Relaxed structures from a DFT study of interstitial Na in In4AsP3 (P-43m)

They can include metastable forms and reference structures, such as a clean host or a free molecule. Learned potentials proposed many of the starting structures, and made any amorphous part.

A periodic cell (As6In24NaP18, charge +1), relaxed in r2SCAN+rVV10:
49
Lattice="-5.9341 -5.9341 5.9341 -5.9341 5.9341 5.9341 -5.9341 0 -11.8683" pbc="T T T"
In -7.472 1.519 -7.437
P -8.946 -2.924 -5.942
As -5.921 0.05 -5.949
P -8.93 2.968 -5.933
In -10.479 -4.426 -4.421
In -7.443 -1.388 -4.432
In -10.39 1.523 -4.424
P -11.917 -2.941 -2.956
P -8.921 0.046 -2.951
P -2.972 0.017 -2.956
P -11.887 2.992 -2.976
P -5.926 -2.919 -2.926
P -5.938 2.967 -2.941
In -10.323 -1.547 -1.552
In -13.388 1.511 -1.566
In -4.399 -1.467 -1.461
In -7.438 1.513 -1.482
In -10.4 4.389 -1.462
In -7.454 -4.417 -1.398
P -8.918 -2.938 0.044
As -11.824 -0.036 -0.037
As -5.941 0.012 0.019
As -0.036 -0.006 -0.02
P -8.886 2.984 0.017
In -10.366 -4.414 1.536
In -13.381 -1.57 1.51
In -7.439 -1.48 1.53
In -1.535 -1.484 1.51
Na -13.37 1.491 1.501
In -10.294 1.51 1.529
In -4.445 1.528 1.515
In -7.444 4.442 1.539
P -5.952 -2.958 2.975
P -14.883 -0.018 3.011
P -8.894 0.004 3.006
P -2.983 0.02 2.966
P -5.945 2.976 2.983
In -7.464 -4.401 4.435
In -10.371 -1.499 4.44
In -4.468 -1.464 4.403
In -7.442 1.526 4.449
In -4.439 4.436 4.43
P -8.92 -2.956 5.944
As -5.949 0.011 5.948
As -11.864 -0.007 5.964
P -8.909 2.971 5.952
In -7.471 -1.484 7.434
In -10.381 1.529 7.451
P -8.931 0.007 8.897

A periodic cell (As6In24NaP18, charge -1), relaxed in r2SCAN+rVV10:
49
Lattice="-5.9341 -5.9341 5.9341 -5.9341 5.9341 5.9341 -5.9341 0 -11.8683" pbc="T T T"
In -7.453 1.534 -7.465
In -10.321 -1.493 -7.433
P -8.979 3.014 -6.146
P -8.852 -2.981 -5.966
As -11.784 0.041 -5.891
As -5.969 0.063 -5.887
In -7.458 -1.51 -4.404
In -10.229 1.615 -4.397
In -10.451 -4.169 -4.309
In -8.055 3.704 -3.69
P -2.887 -0.003 -2.975
P -11.821 3.076 -3.029
P -11.935 -2.808 -2.874
P -8.89 -0.018 -2.925
P -14.809 0.093 -2.932
In -7.395 -4.331 -1.531
In -4.376 -1.492 -1.54
In -7.373 1.513 -1.509
In -13.099 1.565 -1.518
In -10.373 4.547 -1.501
In -10.371 -1.418 -1.383
P -8.929 2.979 -0.052
P -8.851 -2.932 0.017
As -17.725 0.037 0
As -5.896 -0.04 -0.001
Na -14.74 -0.14 0.162
As -11.963 -0.107 0.194
In -1.508 -1.475 1.444
In -7.462 4.443 1.404
In -10.278 -4.421 1.513
In -7.418 -1.488 1.54
In -10.365 1.507 1.457
In -4.374 1.484 1.455
P -6.006 2.905 2.808
P -2.939 -0.003 2.939
P -11.806 3.008 2.936
P -11.659 -3.002 3.046
P -5.905 -2.938 2.982
P -8.859 0.05 2.959
P -14.882 0.191 2.99
In -4.559 4.376 4.184
In -7.391 -4.41 4.436
In -10.265 -1.464 4.447
In -7.379 1.482 4.435
As -11.831 0.043 5.908
P -8.864 2.966 5.895
P -8.833 -2.937 5.96
In -7.447 -1.407 7.448
In -10.335 1.553 7.444

A periodic cell (As6In24NaP18, atomic moments summing to 0.5 μB), relaxed in r2SCAN+rVV10:
49
Lattice="-5.9341 -5.9341 5.9341 -5.9341 5.9341 5.9341 -5.9341 0 -11.8683" pbc="T T T"
P -8.878 -0.002 -8.875
In -10.338 -1.517 -7.413
In -7.471 1.55 -7.408
As -11.815 -5.894 -5.931
P -8.884 -2.995 -5.92
As -11.841 0.018 -5.915
As -5.931 0.027 -5.941
P -8.897 3.049 -5.936
In -7.43 -1.501 -4.432
In -10.3 1.54 -4.448
In -10.498 -4.238 -4.242
P -5.906 -2.93 -2.971
P -8.887 0.013 -2.967
P -11.747 3.091 -3.045
P -11.978 -2.796 -2.853
P -2.897 -0.027 -2.949
P -14.864 0.07 -2.9
P -5.755 2.82 -2.85
In -13.212 1.662 -1.625
In -7.416 -4.381 -1.521
In -4.398 -1.506 -1.507
In -7.427 1.477 -1.474
In -10.299 4.519 -1.519
In -10.343 -1.441 -1.443
P -8.877 -2.951 0.007
Na -14.828 0.004 0.039
As -5.913 -0.034 0.011
P -8.912 2.975 -0.038
As -11.904 0.012 0.051
In -10.267 -4.488 1.496
In -7.436 -1.492 1.536
In -1.494 -1.456 1.477
In -10.366 1.534 1.506
In -4.388 1.464 1.491
In -7.441 4.417 1.461
In -13.24 -1.685 1.731
P -14.797 0.069 2.93
P -6.036 2.836 2.864
P -5.934 -2.934 2.991
P -8.926 -0.002 2.969
In -4.574 4.301 4.269
In -7.416 -4.402 4.446
In -10.317 -1.502 4.485
In -7.477 1.462 4.454
As -11.857 0.025 5.936
P -8.859 -2.95 5.987
P -8.886 2.972 5.951
In -7.487 -1.396 7.474
In -10.372 1.546 7.469

A periodic cell (As6In24NaP18, charge +1), relaxed in r2SCAN+rVV10:
49
Lattice="-5.9341 -5.9341 5.9341 -5.9341 5.9341 5.9341 -5.9341 0 -11.8683" pbc="T T T"
P -8.888 0.009 -8.875
In -10.351 -1.508 -7.426
In -7.456 1.516 -7.398
As -11.837 -5.897 -5.93
P -8.887 -2.978 -5.921
As -11.851 0.011 -5.921
As -5.924 0.012 -5.923
P -8.887 3.026 -5.921
In -7.421 -1.508 -4.417
In -13.391 -1.449 -4.406
In -10.319 1.514 -4.444
In -10.478 -4.273 -4.282
P -5.912 -2.946 -2.955
P -8.884 0.011 -2.967
P -11.779 3.072 -3.045
P -11.929 -2.862 -2.86
P -14.84 0.035 -2.919
P -2.93 -0.001 -2.944
P -5.839 2.891 -2.873
In -13.227 1.658 -1.621
In -7.411 -4.4 -1.501
In -10.323 -1.454 -1.454
In -4.407 -1.5 -1.502
In -7.441 1.482 -1.467
In -10.317 4.488 -1.501
P -8.882 -2.959 0.013
Na -14.827 0.028 0.017
As -11.869 0.036 0.023
As -5.918 -0.019 0.012
P -8.903 2.977 -0.011
In -10.308 -4.451 1.509
In -7.427 -1.502 1.525
In -1.516 -1.456 1.481
In -10.348 1.536 1.529
In -4.397 1.481 1.494
In -7.45 4.447 1.481
In -13.216 -1.613 1.646
P -14.798 0.038 2.945
P -5.999 2.893 2.896
P -5.925 -2.947 2.981
P -8.904 -0.002 2.968
In -4.558 4.325 4.312
In -7.422 -4.397 4.433
In -10.32 -1.487 4.475
In -7.462 1.485 4.451
As -11.851 0.018 5.947
P -8.889 2.975 5.947
P -8.87 -2.957 5.97
In -10.358 1.534 7.463

A periodic cell (As12In48NaP36, charge +1), relaxed in r2SCAN+rVV10:
97
Lattice="5.9341 11.8683 5.9341 5.9341 5.9341 -11.8683 -5.9341 11.8683 -5.9341" pbc="T T T"
In 1.396 19.307 -16.294
P 2.937 17.774 -14.801
In 4.423 13.362 -13.372
In 4.427 25.258 -13.367
In 1.474 16.255 -13.343
In 4.425 19.313 -13.263
As 5.936 11.867 -11.858
P 2.98 14.829 -11.864
As 0.003 17.81 -11.864
As 5.922 23.736 -11.864
P 2.948 20.789 -11.838
In 4.416 10.364 -10.371
In 1.51 13.369 -10.373
In 7.436 13.387 -10.361
In -1.51 16.297 -10.374
In 7.436 25.231 -10.356
In 4.425 16.291 -10.35
In 1.503 19.307 -10.344
In 7.45 19.315 -10.348
In 4.428 22.238 -10.341
P 5.906 8.917 -8.882
P 2.975 11.877 -8.908
P 8.883 11.891 -8.88
P 0.015 14.847 -8.922
P 5.936 14.836 -8.899
P 2.971 17.8 -8.898
P 5.937 20.769 -8.899
P 2.964 23.74 -8.894
P 5.928 26.694 -8.908
In 1.56 10.305 -7.495
In -1.503 13.369 -7.53
In 10.347 19.311 -7.451
In 4.416 7.431 -7.436
In 7.436 10.364 -7.437
In 4.44 13.372 -7.445
In 1.515 16.293 -7.447
In 7.442 16.294 -7.442
In 4.432 19.31 -7.444
In 1.51 22.23 -7.441
In 7.442 22.228 -7.442
In 4.423 25.242 -7.438
As 0.052 11.816 -5.979
P -2.998 14.864 -5.961
As 0.02 17.821 -5.953
As 11.844 17.778 -5.953
P 2.974 8.891 -5.919
As 5.937 11.869 -5.931
P 2.991 14.848 -5.946
P 8.892 14.832 -5.93
As 5.939 17.801 -5.941
P 2.973 20.768 -5.941
P 8.9 20.766 -5.935
As 5.937 23.736 -5.939
In 1.51 7.427 -4.429
In -1.503 10.267 -4.431
In 4.441 10.358 -4.43
Na -1.484 13.348 -4.446
In 1.601 13.372 -4.426
In 7.44 13.374 -4.421
In 4.446 16.301 -4.427
In 10.344 16.285 -4.421
In -1.507 16.404 -4.427
In 1.519 19.322 -4.427
In 7.445 19.301 -4.436
In 4.435 22.224 -4.444
P 2.981 5.933 -2.969
P 5.935 8.903 -2.963
P 5.937 14.833 -2.964
P 2.974 17.801 -2.979
P 8.898 17.8 -2.965
P -0.001 20.764 -2.971
P 5.93 20.756 -2.98
P 2.956 23.718 -2.988
P 0.017 8.878 -2.949
P 2.991 11.853 -2.949
P 0.03 14.866 -2.932
In 1.473 4.458 -1.546
In 4.424 7.454 -1.514
In 1.516 10.354 -1.504
In 4.443 13.378 -1.498
In 1.546 16.33 -1.47
In 7.442 16.292 -1.507
In 4.435 19.297 -1.514
In 1.505 22.221 -1.516
P 2.969 8.897 0.005
As 0.022 11.849 0.023
As 5.936 11.858 0.003
P 2.976 14.826 0.007
P 8.901 14.833 0
As 5.936 17.796 0
P 2.953 20.744 -0.015
In 4.427 10.36 1.507
In 7.436 13.376 1.495
In 4.428 16.298 1.507
P 2.967 11.859 2.966
P 5.928 14.824 2.961
P 2.968 17.797 2.968

A periodic cell (As6In24NaP18, charge +1), relaxed in r2SCAN+rVV10:
49
Lattice="-5.9341 -5.9341 5.9341 -5.9341 5.9341 5.9341 -5.9341 0 -11.8683" pbc="T T T"
In -7.455 1.547 -7.494
In -10.368 -1.498 -7.428
As -5.828 0.11 -6.05
P -8.918 -2.947 -5.892
P -8.897 2.953 -5.924
In -10.517 -4.569 -4.584
In -7.292 -1.354 -4.574
In -13.358 -1.502 -4.432
In -10.356 1.48 -4.424
Na -8.898 -2.965 -2.981
P -5.977 -2.951 -2.956
P -11.823 -2.95 -2.98
P -14.813 -0.006 -2.954
P -8.902 -0.044 -2.968
P -2.987 -0.011 -2.986
P -11.863 2.957 -2.974
P -5.939 2.956 -2.966
In -10.329 4.412 -1.55
In -4.444 -1.503 -1.505
In -7.445 1.479 -1.517
In -13.408 1.552 -1.505
In -10.505 -1.356 -1.356
P -8.88 -2.952 -0.048
As -5.93 0.005 -0.005
P -8.9 2.958 -0.019
As -11.966 0.112 0.119
In -10.321 -4.381 1.507
In -13.407 -1.526 1.542
In -7.428 -1.503 1.487
In -4.426 1.496 1.496
In -7.464 4.382 1.534
In -10.335 1.556 1.557
P -5.93 -2.958 2.964
P -14.838 0.049 2.959
P -8.892 -0.008 2.958
P -2.972 -0.005 2.967
P -5.933 2.934 2.966
In -7.469 -4.414 4.382
In -10.317 -1.551 4.401
In -7.443 1.491 4.432
In -4.397 4.383 4.393
In -13.225 1.36 4.568
As -6.04 5.816 5.822
P -8.879 -2.982 5.945
As -5.937 0.005 5.934
P -8.921 2.951 5.916
As -11.763 -0.119 6.033
In -10.336 1.517 7.474
In -7.483 4.384 7.458

A periodic cell (As6In24NaP18, charge +1), relaxed in HSE06:
49
Lattice="-5.9341 -5.9341 5.9341 -5.9341 5.9341 5.9341 -5.9341 0 -11.8683" pbc="T T T"
In -7.472 1.519 -7.437
P -8.946 -2.924 -5.942
As -5.921 0.05 -5.949
P -8.93 2.968 -5.933
In -10.479 -4.426 -4.421
In -7.443 -1.388 -4.432
In -10.39 1.523 -4.424
P -11.917 -2.941 -2.956
P -8.921 0.046 -2.951
P -2.972 0.017 -2.956
P -11.887 2.992 -2.976
P -5.926 -2.919 -2.926
P -5.938 2.967 -2.941
In -10.323 -1.547 -1.552
In -13.388 1.511 -1.566
In -4.399 -1.467 -1.461
In -7.438 1.513 -1.482
In -10.4 4.389 -1.462
In -7.454 -4.417 -1.398
P -8.918 -2.938 0.044
As -11.824 -0.036 -0.037
As -5.941 0.012 0.019
As -0.036 -0.006 -0.02
P -8.886 2.984 0.017
In -10.366 -4.414 1.536
In -13.381 -1.57 1.51
In -7.439 -1.48 1.53
In -1.535 -1.484 1.51
Na -13.37 1.491 1.501
In -10.294 1.51 1.529
In -4.445 1.528 1.515
In -7.444 4.442 1.539
P -5.952 -2.958 2.975
P -14.883 -0.018 3.011
P -8.894 0.004 3.006
P -2.983 0.02 2.966
P -5.945 2.976 2.983
In -7.464 -4.401 4.435
In -10.371 -1.499 4.44
In -4.468 -1.464 4.403
In -7.442 1.526 4.449
In -4.439 4.436 4.43
P -8.92 -2.956 5.944
As -5.949 0.011 5.948
As -11.864 -0.007 5.964
P -8.909 2.971 5.952
In -7.471 -1.484 7.434
In -10.381 1.529 7.451
P -8.931 0.007 8.897

A periodic cell (As6In24NaP18, net moment 1 μB), relaxed in HSE06:
49
Lattice="-5.9341 -5.9341 5.9341 -5.9341 5.9341 5.9341 -5.9341 0 -11.8683" pbc="T T T"
P -8.878 -0.002 -8.875
In -10.338 -1.517 -7.413
In -7.471 1.55 -7.408
As -11.815 -5.894 -5.931
P -8.884 -2.995 -5.92
As -11.841 0.018 -5.915
As -5.931 0.027 -5.941
P -8.897 3.049 -5.936
In -7.43 -1.501 -4.432
In -10.3 1.54 -4.448
In -10.498 -4.238 -4.242
P -5.906 -2.93 -2.971
P -8.887 0.013 -2.967
P -11.747 3.091 -3.045
P -11.978 -2.796 -2.853
P -2.897 -0.027 -2.949
P -14.864 0.07 -2.9
P -5.755 2.82 -2.85
In -13.212 1.662 -1.625
In -7.416 -4.381 -1.521
In -4.398 -1.506 -1.507
In -7.427 1.477 -1.474
In -10.299 4.519 -1.519
In -10.343 -1.441 -1.443
P -8.877 -2.951 0.007
Na -14.828 0.004 0.039
As -5.913 -0.034 0.011
P -8.912 2.975 -0.038
As -11.904 0.012 0.051
In -10.267 -4.488 1.496
In -7.436 -1.492 1.536
In -1.494 -1.456 1.477
In -10.366 1.534 1.506
In -4.388 1.464 1.491
In -7.441 4.417 1.461
In -13.24 -1.685 1.731
P -14.797 0.069 2.93
P -6.036 2.836 2.864
P -5.934 -2.934 2.991
P -8.926 -0.002 2.969
In -4.574 4.301 4.269
In -7.416 -4.402 4.446
In -10.317 -1.502 4.485
In -7.477 1.462 4.454
As -11.857 0.025 5.936
P -8.859 -2.95 5.987
P -8.886 2.972 5.951
In -7.487 -1.396 7.474
In -10.372 1.546 7.469

A periodic cell (As6In24NaP18, charge -1), relaxed in HSE06:
49
Lattice="-5.9341 -5.9341 5.9341 -5.9341 5.9341 5.9341 -5.9341 0 -11.8683" pbc="T T T"
In -7.451 1.528 -7.466
In -10.323 -1.491 -7.427
P -8.976 3.002 -6.14
P -8.85 -2.985 -5.967
As -11.791 0.043 -5.892
As -5.96 0.054 -5.896
In -7.45 -1.509 -4.41
In -10.237 1.609 -4.395
In -10.448 -4.177 -4.311
In -8.053 3.703 -3.683
P -2.89 -0.004 -2.973
P -11.821 3.08 -3.032
P -11.937 -2.811 -2.877
P -8.881 -0.015 -2.936
P -14.808 0.091 -2.925
In -7.405 -4.323 -1.523
In -4.383 -1.491 -1.537
In -7.383 1.515 -1.506
In -13.103 1.569 -1.523
In -10.362 4.533 -1.504
In -10.369 -1.409 -1.398
P -8.865 -2.921 0.022
As -17.722 0.043 -0.008
As -5.9 -0.032 0.001
P -8.921 2.985 -0.044
Na -14.725 -0.149 0.171
As -11.953 -0.098 0.175
In -1.5 -1.467 1.442
In -10.367 1.507 1.448
In -7.455 4.449 1.409
In -10.282 -4.424 1.511
In -7.416 -1.486 1.539
In -4.379 1.488 1.458
P -6.011 2.906 2.821
P -2.943 -0.005 2.938
P -11.808 3.002 2.935
P -5.897 -2.939 2.977
P -8.869 0.048 2.955
P -14.881 0.193 2.997
P -11.659 -3.008 3.051
In -4.552 4.372 4.195
In -7.391 -4.407 4.431
In -7.393 1.481 4.437
In -10.265 -1.468 4.451
As -11.835 0.048 5.902
P -8.867 2.973 5.9
P -8.83 -2.941 5.961
In -7.447 -1.406 7.449
In -10.332 1.545 7.44

A periodic cell (As6In24NaP18, charge +1), relaxed in DD-RSH-CAM:
49
Lattice="-5.9341 -5.9341 5.9341 -5.9341 5.9341 5.9341 -5.9341 0 -11.8683" pbc="T T T"
In -7.472 1.519 -7.437
P -8.946 -2.924 -5.942
As -5.921 0.05 -5.949
P -8.93 2.968 -5.933
In -10.479 -4.426 -4.421
In -7.443 -1.388 -4.432
In -10.39 1.523 -4.424
P -11.917 -2.941 -2.956
P -8.921 0.046 -2.951
P -2.972 0.017 -2.956
P -11.887 2.992 -2.976
P -5.926 -2.919 -2.926
P -5.938 2.967 -2.941
In -10.323 -1.547 -1.552
In -13.388 1.511 -1.566
In -4.399 -1.467 -1.461
In -7.438 1.513 -1.482
In -10.4 4.389 -1.462
In -7.454 -4.417 -1.398
P -8.918 -2.938 0.044
As -11.824 -0.036 -0.037
As -5.941 0.012 0.019
As -0.036 -0.006 -0.02
P -8.886 2.984 0.017
In -10.366 -4.414 1.536
In -13.381 -1.57 1.51
In -7.439 -1.48 1.53
In -1.535 -1.484 1.51
Na -13.37 1.491 1.501
In -10.294 1.51 1.529
In -4.445 1.528 1.515
In -7.444 4.442 1.539
P -5.952 -2.958 2.975
P -14.883 -0.018 3.011
P -8.894 0.004 3.006
P -2.983 0.02 2.966
P -5.945 2.976 2.983
In -7.464 -4.401 4.435
In -10.371 -1.499 4.44
In -4.468 -1.464 4.403
In -7.442 1.526 4.449
In -4.439 4.436 4.43
P -8.92 -2.956 5.944
As -5.949 0.011 5.948
As -11.864 -0.007 5.964
P -8.909 2.971 5.952
In -7.471 -1.484 7.434
In -10.381 1.529 7.451
P -8.931 0.007 8.897

A periodic cell (As6In24NaP18, net moment 1 μB), relaxed in DD-RSH-CAM:
49
Lattice="-5.9341 -5.9341 5.9341 -5.9341 5.9341 5.9341 -5.9341 0 -11.8683" pbc="T T T"
P -8.883 -0.003 -8.874
In -10.339 -1.519 -7.415
In -7.474 1.546 -7.41
As -11.811 -5.898 -5.921
P -8.884 -2.994 -5.923
As -11.83 0.02 -5.907
As -5.931 0.019 -5.942
P -8.895 3.05 -5.944
In -7.431 -1.508 -4.43
In -10.288 1.549 -4.441
In -10.485 -4.228 -4.244
P -5.903 -2.933 -2.971
P -8.884 0.008 -2.969
P -11.749 3.089 -3.042
P -11.982 -2.804 -2.86
P -2.9 -0.028 -2.948
P -14.856 0.07 -2.899
P -5.757 2.831 -2.862
In -13.216 1.666 -1.62
In -7.423 -4.374 -1.524
In -10.338 -1.453 -1.451
In -4.401 -1.501 -1.504
In -7.436 1.491 -1.484
In -10.292 4.507 -1.515
P -8.877 -2.95 0.012
Na -14.827 0.005 0.041
As -11.911 -0.006 0.049
As -5.92 -0.017 0.008
P -8.91 2.975 -0.021
In -10.269 -4.491 1.492
In -7.434 -1.49 1.535
In -1.503 -1.463 1.482
In -10.371 1.527 1.502
In -4.386 1.471 1.496
In -7.436 4.427 1.463
In -13.26 -1.689 1.736
P -14.804 0.072 2.932
P -6.034 2.845 2.878
P -5.933 -2.938 2.99
P -8.924 0.001 2.965
In -4.564 4.307 4.27
In -7.411 -4.409 4.446
In -10.315 -1.495 4.483
In -7.475 1.454 4.46
As -11.856 0.035 5.93
P -8.889 2.97 5.946
P -8.859 -2.955 5.977
In -7.49 -1.402 7.465
In -10.366 1.544 7.469

A periodic cell (As6In24NaP18, charge -1), relaxed in DD-RSH-CAM:
49
Lattice="-5.9341 -5.9341 5.9341 -5.9341 5.9341 5.9341 -5.9341 0 -11.8683" pbc="T T T"
In -7.451 1.529 -7.463
In -10.321 -1.494 -7.426
P -8.973 3.011 -6.138
P -8.847 -2.993 -5.972
As -11.786 0.043 -5.889
As -5.963 0.049 -5.893
In -7.457 -1.515 -4.41
In -10.232 1.611 -4.396
In -10.45 -4.169 -4.309
In -8.045 3.712 -3.69
P -2.888 -0.004 -2.972
P -11.819 3.081 -3.034
P -11.942 -2.805 -2.872
P -8.884 -0.017 -2.934
P -14.806 0.095 -2.917
In -7.404 -4.321 -1.528
In -4.382 -1.491 -1.538
In -7.383 1.518 -1.511
In -13.092 1.565 -1.519
In -10.36 4.535 -1.507
In -10.372 -1.409 -1.393
P -8.864 -2.922 0.02
As -17.717 0.043 -0.004
As -5.903 -0.032 0
P -8.925 2.982 -0.047
Na -14.729 -0.146 0.169
As -11.966 -0.115 0.191
In -1.502 -1.467 1.441
In -10.372 1.503 1.445
In -7.459 4.448 1.406
In -10.28 -4.425 1.509
In -7.418 -1.488 1.541
In -4.377 1.487 1.458
P -6.015 2.902 2.816
P -2.942 -0.005 2.941
P -11.806 3.003 2.932
P -11.658 -3.003 3.046
P -5.896 -2.939 2.978
P -8.87 0.05 2.953
P -14.878 0.194 2.988
In -4.556 4.373 4.19
In -7.389 -4.407 4.432
In -7.392 1.478 4.439
In -10.264 -1.464 4.451
As -11.836 0.05 5.902
P -8.868 2.971 5.899
P -8.829 -2.941 5.962
In -10.33 1.544 7.443
In -7.451 -1.402 7.451
